Relaxed surfaces of PbGe7Ag16Mg8Se32 (P-4)

Miller indices refer to the conventional cell with roughly a = 11.9 Å, c = 11.4 Å. A slab's termination, or an adsorbate's site, needn't be the most stable one. Unless it was free, the lattice is the bulk crystal's, which may come from another functional.

A (201) slab (32 Ag, 14 Ge, 16 Mg, 2 Pb and 64 Se atoms), relaxed in r2SCAN with the first 48 atoms held:
128
Lattice="12.0777 0 0 0 25.9087 0 0 0 24.5368" pbc="T T F"
Ag 12.034 13.459 10.517
Ag 0.043 0.462 10.597
Ag 6.03 0.607 10.595
Ag 3.064 7.148 10.607
Ag 6.048 13.539 10.638
Ag 2.995 19.965 10.594
Ag 9.083 19.974 10.578
Ag 9.013 7.107 10.683
Se 4.428 11.508 11.103
Se 7.387 18.031 11.136
Se 7.391 5.079 11.156
Se 10.377 11.526 11.152
Se 1.346 17.996 11.15
Se 4.397 24.516 11.158
Se 10.37 24.486 11.165
Se 1.506 5.164 11.35
Ag 9.012 3.083 11.939
Ag 6.039 9.527 11.909
Ag 0 9.579 11.937
Ag 3.065 16.047 11.921
Ag 9.048 16.091 11.903
Ag 6.039 22.533 11.937
Ag 3.03 3.094 11.984
Ag 0 22.585 11.964
Se 1.539 13.978 12.553
Se 4.426 20.537 12.74
Se 10.441 20.615 12.748
Se 1.407 1.098 12.766
Se 7.429 1.107 12.774
Se 4.446 7.572 12.809
Se 10.475 7.586 12.809
Se 7.458 14.082 12.788
Mg 3.097 12.071 13.226
Mg 6.03 18.59 13.249
Mg 12.056 18.68 13.231
Mg 6.047 5.617 13.285
Mg 8.98 12.051 13.263
Mg 3.04 25.082 13.27
Mg 9.038 25.074 13.285
Mg 0.021 5.653 13.369
Se 10.732 3.55 13.981
Se 4.69 3.558 14.019
Se 1.7 10.032 13.987
Se 7.65 9.982 13.999
Se 4.687 16.531 14.009
Se 10.572 16.738 13.969
Se 1.708 23.001 13.984
Se 7.68 23.012 14.012
Se 1.441 3.836 7.177
Se 7.293 3.938 7.436
Se 4.254 10.423 7.367
Se 10.307 10.607 7.377
Se 1.253 16.899 7.41
Se 7.306 16.954 7.395
Se 4.274 23.359 7.422
Se 10.31 23.379 7.439
Mg 2.723 2.111 8.426
Se 10.473 6.598 8.521
Mg 5.609 8.672 8.513
Mg 11.633 8.832 8.508
Se 1.593 12.832 8.546
Mg 8.634 15.179 8.539
Mg 8.549 2.107 8.585
Se 4.582 6.357 8.595
Se 7.567 12.88 8.593
Mg 2.611 15.157 8.562
Se 4.564 19.299 8.577
Se 10.641 19.297 8.576
Mg 5.623 21.598 8.552
Mg 11.666 21.622 8.579
Se 7.529 25.702 8.575
Se 1.598 25.753 8.587
Pb 0.007 4.635 9.159
Ge 6.013 4.594 9.228
Ge 3.013 11.068 9.191
Ge 9.006 11.124 9.198
Ge 12.057 17.529 9.216
Ge 6.02 17.562 9.201
Ge 3.018 23.995 9.238
Ge 9.005 23.989 9.23
Se 4.647 2.717 9.949
Se 1.629 9.207 9.902
Se 7.669 9.208 9.866
Se 10.699 15.635 9.915
Se 4.689 15.661 9.905
Se 7.674 22.089 9.936
Se 10.615 2.516 9.957
Se 1.646 22.124 9.959
Ge 0.017 1.678 14.607
Ge 6.051 1.682 14.628
Ge 9.053 8.14 14.634
Ge 3.051 8.165 14.647
Ge 6.042 14.646 14.618
Ge 3.046 21.109 14.593
Ge 9.054 21.139 14.606
Pb 0.074 14.684 14.664
Se 1.736 19.148 15.103
Se 7.747 19.177 15.128
Se 10.795 25.619 15.137
Se 1.758 6.208 15.24
Se 7.759 6.174 15.171
Se 10.647 12.507 15.225
Se 4.726 12.691 15.155
Se 4.743 25.633 15.167
Ag 11.771 10.134 15.548
Ag 11.778 23.14 15.528
Ag 2.701 3.716 15.585
Ag 8.753 3.698 15.558
Ag 5.713 10.233 15.62
Ag 8.67 16.671 15.624
Ag 5.698 23.159 15.59
Ag 2.806 16.731 15.72
Ag 11.962 20.329 16.234
Ag 2.887 0.902 16.287
Ag 8.941 0.884 16.264
Ag 5.915 7.388 16.283
Ag 11.955 7.37 16.328
Ag 8.842 13.79 16.294
Ag 5.898 20.342 16.26
Ag 2.98 13.92 16.409
Se 0.897 2.299 16.731
Se 6.964 2.289 16.743
Se 9.951 8.75 16.748
Se 3.905 21.721 16.73
Se 9.983 21.737 16.713
Se 3.935 8.792 16.77
Se 6.9 15.247 16.763
Se 1.095 15.378 17.059

A (201) slab (32 Ag, 14 Ge, 16 Mg, 2 Pb and 64 Se atoms), relaxed in r2SCAN with the first 56 atoms held:
128
Lattice="12.0777 0 0 0 25.9087 0 0 0 26.4369" pbc="T T F"
Ge 9.037 3.641 11.224
Ge 3.041 3.664 11.236
Pb 0 10.139 11.211
Ge 6.039 10.152 11.218
Ge 3.041 16.615 11.186
Ge 9.037 16.638 11.198
Ge 0 23.081 11.205
Ge 6.039 23.094 11.211
Se 1.602 14.801 11.746
Se 7.632 14.794 11.734
Se 1.637 1.839 11.842
Se 7.652 1.789 11.782
Se 10.538 8.065 11.821
Se 4.62 8.318 11.773
Se 4.648 21.249 11.764
Se 10.67 21.237 11.761
Ag 0.043 6.092 12.543
Ag 6.03 6.237 12.54
Ag 12.034 19.089 12.463
Ag 2.995 25.595 12.54
Ag 9.083 25.604 12.523
Ag 9.013 12.737 12.629
Ag 3.064 12.778 12.553
Ag 6.048 19.169 12.583
Se 4.428 17.139 13.049
Se 4.397 4.237 13.104
Se 10.37 4.208 13.111
Se 7.391 10.709 13.102
Se 10.377 17.156 13.097
Se 1.346 23.626 13.096
Se 7.387 23.661 13.082
Se 1.506 10.794 13.296
Ag 9.048 21.721 13.849
Ag 0 2.306 13.91
Ag 6.039 2.255 13.882
Ag 3.03 8.724 13.93
Ag 9.012 8.714 13.884
Ag 0 15.209 13.882
Ag 6.039 15.157 13.855
Ag 3.065 21.677 13.866
Se 1.539 19.608 14.498
Se 4.426 0.259 14.686
Se 10.441 0.337 14.693
Se 1.407 6.728 14.711
Se 7.429 6.737 14.72
Se 7.458 19.712 14.734
Se 4.446 13.202 14.755
Se 10.475 13.216 14.754
Mg 3.04 4.804 15.216
Mg 9.038 4.796 15.231
Mg 6.047 11.247 15.231
Mg 3.097 17.701 15.171
Mg 8.98 17.681 15.209
Mg 6.03 24.22 15.195
Mg 12.056 24.31 15.177
Mg 0.021 11.283 15.315
Se 0.934 0.435 7.566
Ag 2.786 1.79 8.355
Se 1.268 9.345 8.828
Ag 2.428 24.833 8.996
Se 10.09 16.115 9.095
Se 4.086 16.068 9.177
Se 1.126 22.476 9.207
Se 10.171 2.832 9.304
Se 7.149 9.38 9.263
Se 7.274 22.551 9.337
Se 4.478 3.292 9.38
Ag 2.968 10.987 9.461
Ag 12.006 4.41 9.606
Ag 8.841 11.126 9.63
Ag 11.812 17.767 9.706
Mg 12.063 0.996 9.841
Mg 2.866 7.856 10.041
Mg 11.788 14.625 10.16
Mg 5.633 14.577 10.324
Mg 2.701 20.98 10.334
Mg 5.615 1.3 10.452
Se 7.508 5.298 10.452
Se 10.723 12.405 10.505
Se 7.609 18.396 10.512
Mg 8.539 20.771 10.516
Se 4.595 24.911 10.5
Se 1.813 5.635 10.595
Mg 8.44 7.58 10.597
Se 4.831 12.138 10.574
Se 1.854 18.61 10.58
Se 10.679 24.865 10.595
Se 10.794 9.155 15.846
Se 10.799 22.201 15.788
Se 1.656 2.75 15.875
Se 7.72 2.706 15.944
Se 4.727 9.162 15.901
Se 7.687 15.577 15.901
Se 1.676 15.657 15.878
Se 4.565 22.209 15.994
Ge 2.891 0.77 16.525
Ge 5.895 20.325 16.507
Ge 9.128 0.84 16.595
Ge 0.022 7.245 16.593
Ge 6.007 7.224 16.636
Ge 9.078 13.734 16.634
Ge 2.955 13.762 16.599
Se 10.814 18.177 16.944
Pb 0.523 20.395 16.921
Se 7.802 11.734 17.047
Se 1.643 24.814 17.031
Se 4.518 18.494 17.138
Se 7.779 24.805 17.059
Se 4.529 5.465 17.177
Se 10.589 5.521 17.156
Se 1.553 11.988 17.248
Ag 5.587 3.071 17.324
Ag 11.615 3.166 17.317
Ag 2.58 9.619 17.291
Ag 5.61 16.145 17.322
Ag 8.792 22.242 17.295
Ag 8.787 9.14 17.374
Ag 11.676 15.749 17.41
Ag 5.904 0.179 18.044
Ag 8.946 19.428 17.972
Ag 5.97 13.064 18.064
Se 1.305 7.76 18.426
Se 10.409 1.27 18.453
Se 3.898 1.526 18.534
Se 7.013 20.899 18.527
Se 7.118 7.758 18.571
Se 10.145 14.181 18.605
Se 4.021 14.487 18.568

A (110) slab (32 Ag, 14 Ge, 16 Mg, 2 Pb and 64 Se atoms), relaxed in r2SCAN with the first 64 atoms held:
128
Lattice="11.4607 0 0 0 17.0804 0 0 0 29.6334" pbc="T T F"
Se 7.087 0.069 11.478
Se 1.386 4.309 11.495
Se 7.121 8.56 11.513
Se 1.349 12.862 11.499
Mg 8.536 2.205 11.639
Mg 2.925 14.905 11.608
Ag 8.501 14.944 11.616
Ag 2.96 2.197 11.678
Mg 2.854 6.414 11.699
Ag 8.628 6.394 11.655
Ag 2.833 10.699 11.668
Mg 8.607 10.655 11.687
Se 1.551 17.057 11.66
Se 7.049 4.288 11.84
Se 1.374 8.511 11.877
Se 7.099 12.729 11.877
Se 4.374 14.745 13.745
Pb 0 0 13.814
Ag 5.73 0 13.814
Se 9.91 2.153 13.79
Ge 5.718 4.3 13.814
Ag 11.446 4.31 13.789
Se 4.339 6.239 13.794
Se 10.087 6.604 13.843
Ge 0 8.54 13.814
Ag 5.73 8.54 13.814
Se 10.087 10.477 13.784
Se 4.339 10.841 13.834
Ge 5.718 12.78 13.814
Ag 11.446 12.771 13.839
Se 9.91 14.927 13.837
Se 4.374 2.335 13.883
Se 7.099 4.351 15.75
Se 1.374 8.57 15.751
Se 7.049 12.792 15.787
Mg 8.607 6.426 15.94
Mg 2.854 10.667 15.928
Se 1.551 0.024 15.967
Ag 8.501 2.136 16.011
Mg 2.925 2.175 16.019
Ag 2.833 6.381 15.96
Ag 8.628 10.686 15.973
Ag 2.96 14.883 15.95
Mg 8.536 14.875 15.989
Se 1.349 4.218 16.129
Se 7.121 8.52 16.115
Se 1.386 12.771 16.133
Se 7.087 17.011 16.149
Se 10.075 6.221 18.045
Ag 0.015 8.515 18.044
Se 4.362 10.477 18.003
Se 10.111 14.765 18.032
Ag 0.015 0.025 18.123
Ge 5.743 0 18.114
Se 4.412 1.973 18.102
Se 10.075 2.319 18.123
Ag 5.789 4.27 18.084
Ge 11.447 4.27 18.084
Se 4.412 6.567 18.066
Ge 5.743 8.54 18.054
Se 10.111 10.855 18.136
Ge 0.014 12.81 18.084
Ag 5.672 12.81 18.084
Se 4.362 15.144 18.165
Se 1.328 0.049 6.883
Se 6.832 4.42 6.942
Se 1.314 8.599 6.996
Se 6.831 12.95 6.957
Se 7.133 0.092 7.612
Se 1.283 4.216 7.61
Se 7.09 8.605 7.642
Se 1.283 12.765 7.62
Mg 8.121 14.814 7.932
Mg 2.432 1.945 7.969
Mg 8.123 6.263 7.951
Ag 2.359 6.559 8.047
Mg 2.441 10.509 8.034
Ag 2.38 15.119 7.987
Ag 8.139 2.627 8.128
Ag 8.107 11.11 8.116
Ag 0.365 17.039 9.259
Ag 6.036 4.373 9.377
Ag 0.346 8.539 9.369
Ag 6.09 12.872 9.412
Ge 5.761 0.056 9.495
Se 4.464 2.052 9.51
Se 10.155 6.27 9.521
Se 10.13 14.829 9.529
Se 4.474 15.101 9.521
Se 10.178 2.23 9.642
Ge 11.439 4.261 9.557
Se 4.419 6.59 9.612
Ge 5.756 8.59 9.555
Se 4.461 10.588 9.587
Se 10.162 10.791 9.633
Ge 11.421 12.823 9.554
Se 7.196 0.043 20.003
Se 1.435 4.314 19.982
Se 7.159 8.559 19.965
Se 1.429 12.783 19.992
Mg 2.757 6.584 20.069
Mg 8.552 2.248 20.218
Mg 2.769 14.952 20.205
Ag 3.021 10.463 20.34
Mg 8.649 10.681 20.317
Se 7.163 12.908 20.306
Se 1.432 0.075 20.423
Ag 3.104 2.226 20.425
Se 7.14 4.435 20.409
Ag 9.042 6.642 20.424
Se 1.264 8.562 20.377
Ag 8.91 15.034 20.405
Ag 5.133 8.6 21.622
Ag 5.224 0.1 21.724
Ge 5.23 4.232 21.688
Ag 11.158 5.065 21.664
Ge 5.328 12.795 21.7
Ag 10.913 12.812 21.744
Ge 10.977 -0.001 21.763
Se 10.074 2.017 22.286
Se 4.135 6.18 22.287
Se 4.255 14.758 22.345
Se 9.657 10.77 22.592
Se 4.353 10.946 22.591
Se 4.382 2.366 22.725
Se 10.175 15.171 22.699
Se 9.664 6.609 22.9
Pb 0.03 8.697 22.944

A (110) slab (32 Ag, 14 Ge, 16 Mg, 2 Pb and 64 Se atoms), relaxed in r2SCAN with the first 64 atoms held:
128
Lattice="11.4607 0 0 0 17.0804 0 0 0 29.6334" pbc="T T F"
Se 7.087 0.069 11.478
Se 1.386 4.309 11.495
Se 7.121 8.56 11.513
Se 1.349 12.862 11.499
Mg 8.536 2.205 11.639
Mg 2.925 14.905 11.608
Ag 8.501 14.944 11.616
Ag 2.96 2.197 11.678
Mg 2.854 6.414 11.699
Ag 8.628 6.394 11.655
Ag 2.833 10.699 11.668
Mg 8.607 10.655 11.687
Se 1.551 17.057 11.66
Se 7.049 4.288 11.84
Se 1.374 8.511 11.877
Se 7.099 12.729 11.877
Se 4.374 14.745 13.745
Pb 0 0 13.814
Ag 5.73 0 13.814
Se 9.91 2.153 13.79
Ge 5.718 4.3 13.814
Ag 11.446 4.31 13.789
Se 4.339 6.239 13.794
Se 10.087 6.604 13.843
Ge 0 8.54 13.814
Ag 5.73 8.54 13.814
Se 10.087 10.477 13.784
Se 4.339 10.841 13.834
Ge 5.718 12.78 13.814
Ag 11.446 12.771 13.839
Se 9.91 14.927 13.837
Se 4.374 2.335 13.883
Se 7.099 4.351 15.75
Se 1.374 8.57 15.751
Se 7.049 12.792 15.787
Mg 8.607 6.426 15.94
Mg 2.854 10.667 15.928
Se 1.551 0.024 15.967
Ag 8.501 2.136 16.011
Mg 2.925 2.175 16.019
Ag 2.833 6.381 15.96
Ag 8.628 10.686 15.973
Ag 2.96 14.883 15.95
Mg 8.536 14.875 15.989
Se 1.349 4.218 16.129
Se 7.121 8.52 16.115
Se 1.386 12.771 16.133
Se 7.087 17.011 16.149
Se 10.075 6.221 18.045
Ag 0.015 8.515 18.044
Se 4.362 10.477 18.003
Se 10.111 14.765 18.032
Ag 0.015 0.025 18.123
Ge 5.743 0 18.114
Se 4.412 1.973 18.102
Se 10.075 2.319 18.123
Ag 5.789 4.27 18.084
Ge 11.447 4.27 18.084
Se 4.412 6.567 18.066
Ge 5.743 8.54 18.054
Se 10.111 10.855 18.136
Ge 0.014 12.81 18.084
Ag 5.672 12.81 18.084
Se 4.362 15.144 18.165
Se 1.274 0.07 6.87
Se 6.859 4.396 6.936
Se 1.239 8.629 6.978
Se 6.87 12.929 6.953
Se 7.125 0.075 7.616
Se 1.311 4.252 7.62
Se 7.076 8.58 7.646
Se 1.304 12.799 7.626
Mg 2.417 1.955 7.946
Mg 8.121 14.805 7.944
Mg 8.118 6.246 7.963
Mg 2.423 10.516 8.008
Ag 2.385 15.184 8
Ag 8.141 2.577 8.112
Ag 2.353 6.642 8.06
Ag 8.101 11.05 8.099
Ag 0.366 17.046 9.266
Ag 6.027 4.333 9.362
Ag 0.347 8.543 9.38
Ag 6.083 12.832 9.397
Ge 5.752 0.043 9.499
Se 4.447 2.037 9.501
Ge 11.45 4.269 9.55
Se 10.158 6.274 9.524
Ge 11.43 12.832 9.548
Se 10.134 14.835 9.534
Se 4.479 15.086 9.531
Se 10.184 2.24 9.638
Se 4.42 6.57 9.62
Ge 5.742 8.573 9.561
Se 4.442 10.572 9.576
Se 10.165 10.801 9.626
Se 7.194 0.044 20.005
Se 1.431 4.313 19.984
Se 7.161 8.559 19.965
Se 1.426 12.787 19.995
Mg 2.756 6.581 20.068
Mg 8.548 2.248 20.215
Mg 2.77 14.955 20.205
Ag 3.018 10.468 20.336
Mg 8.65 10.68 20.317
Se 7.163 12.907 20.307
Se 1.439 0.083 20.419
Ag 3.114 2.237 20.426
Se 7.137 4.434 20.41
Ag 9.042 6.636 20.422
Se 1.265 8.562 20.374
Ag 8.907 15.036 20.4
Ag 5.132 8.6 21.62
Ag 5.219 0.104 21.724
Ge 5.228 4.233 21.692
Ag 11.132 5.022 21.671
Ge 5.329 12.797 21.702
Ag 10.911 12.816 21.748
Ge 10.985 0.011 21.758
Se 10.08 2.032 22.281
Se 4.131 6.181 22.288
Se 4.255 14.76 22.345
Se 9.659 10.77 22.594
Se 4.353 10.946 22.588
Se 4.382 2.368 22.731
Se 10.179 15.183 22.691
Se 9.658 6.599 22.897
Pb 0.023 8.687 22.935

A (101) slab (32 Ag, 14 Ge, 16 Mg, 2 Pb and 64 Se atoms), relaxed in r2SCAN with the first 64 atoms held:
128
Lattice="12.0777 0 0 0 16.6499 0 0 0 29.2255" pbc="T T F"
Se 1.346 12.169 11.349
Se 7.387 12.207 11.347
Mg 3.097 5.891 11.413
Mg 8.98 5.86 11.443
Se 1.539 7.914 11.388
Ag 9.083 14.226 11.441
Se 7.652 16.447 11.411
Ge 3.041 1.748 11.495
Ge 9.037 1.73 11.476
Se 1.7 3.716 11.48
Se 7.65 3.665 11.476
Ag 3.065 10.076 11.453
Ag 9.048 10.123 11.451
Ag 2.995 14.213 11.454
Se 1.637 16.475 11.484
Se 7.458 7.936 11.644
Se 4.397 1.691 13.448
Se 10.37 1.661 13.446
Ag 0.043 3.629 13.512
Se 10.538 5.729 13.461
Se 4.62 5.984 13.497
Pb 0 7.889 13.549
Mg 6.03 12.058 13.527
Mg 12.056 12.149 13.539
Ag 6.039 16.214 13.549
Ag 6.03 3.766 13.556
Ge 6.039 7.898 13.56
Se 4.687 9.864 13.586
Se 10.572 10.073 13.615
Ag 0 16.254 13.592
Se 4.426 14.066 13.67
Se 10.441 14.137 13.702
Se 7.391 7.822 15.523
Se 7.632 12.13 15.538
Mg 9.038 1.538 15.642
Mg 3.04 1.55 15.63
Ag 9.012 5.681 15.624
Se 1.602 12.133 15.552
Ge 3.041 14.03 15.604
Ge 9.037 14.048 15.623
Se 1.708 16 15.639
Ag 3.03 5.676 15.67
Se 1.506 7.84 15.734
Ag 9.013 9.895 15.726
Ag 3.064 9.957 15.667
Se 7.68 16.001 15.669
Se 1.407 3.535 15.77
Se 7.429 3.541 15.781
Se 4.428 13.928 17.536
Se 4.648 1.584 17.638
Se 10.67 1.573 17.632
Se 10.377 13.929 17.587
Ag 12.034 15.963 17.607
Ge 0 3.499 17.696
Ge 6.039 3.508 17.706
Se 4.69 5.463 17.746
Se 10.732 5.467 17.708
Mg 6.047 7.648 17.712
Ag 0 11.833 17.706
Ag 6.039 11.793 17.664
Ag 6.048 16 17.747
Mg 0.021 7.655 17.803
Se 4.446 9.653 17.889
Se 10.475 9.666 17.892
Se 1.766 8.196 6.92
Se 7.453 4.379 7.044
Se 7.293 16.581 7.042
Se 1.332 4.408 7.094
Se 7.697 8.192 7.069
Se 1.252 16.584 7.097
Se 1.262 12.251 7.437
Se 7.324 12.286 7.437
Ag 2.253 2.116 7.883
Ag 8.347 2.074 7.857
Ge 2.47 6.206 7.872
Ge 8.519 6.191 7.878
Ag 2.539 14.596 7.966
Ag 8.617 14.637 7.956
Mg 2.641 10.289 8.133
Mg 8.652 10.305 8.18
Ag 0.246 8.005 9.08
Se 4.39 6.017 9.165
Mg 6.164 16.452 9.244
Ag 6.166 3.614 9.254
Ag 0.091 3.674 9.341
Se 10.378 6.08 9.257
Ag 6.228 8.021 9.284
Mg 0.148 16.45 9.314
Se 10.807 10.209 9.433
Se 4.776 10.268 9.421
Ge 6.021 12.334 9.386
Ge 12.05 12.287 9.396
Se 4.68 14.273 9.429
Se 10.744 14.252 9.425
Se 4.345 1.73 9.495
Se 10.405 1.738 9.523
Se 7.47 3.513 19.602
Ag 2.873 1.323 19.698
Se 1.359 3.545 19.653
Se 1.737 7.615 19.721
Se 7.667 7.623 19.702
Se 7.747 11.58 19.709
Mg 2.941 13.83 19.66
Ge 9.039 9.574 19.811
Se 1.669 11.583 19.797
Se 1.4 15.819 19.772
Ag 9.328 1.564 19.942
Ge 3.053 9.618 19.853
Mg 9.144 13.737 19.887
Se 7.653 15.96 19.872
Ag 9.361 5.497 20.031
Ag 3.407 5.439 20.095
Ge 5.672 15.907 21.025
Ag 5.604 11.587 21.119
Ag 11.725 7.442 21.233
Ag 11.595 11.614 21.248
Mg 5.616 3.454 21.328
Ag 5.572 7.273 21.308
Mg 11.524 3.552 21.406
Se 4.634 13.955 21.668
Se 10.223 9.503 21.829
Se 4.243 9.55 21.842
Se 4.612 1.106 21.852
Se 10.457 13.753 22.015
Se 10.49 1.41 22.213
Se 10.417 5.583 22.348
Pb 0.147 15.888 22.251
Se 4.414 5.275 22.432
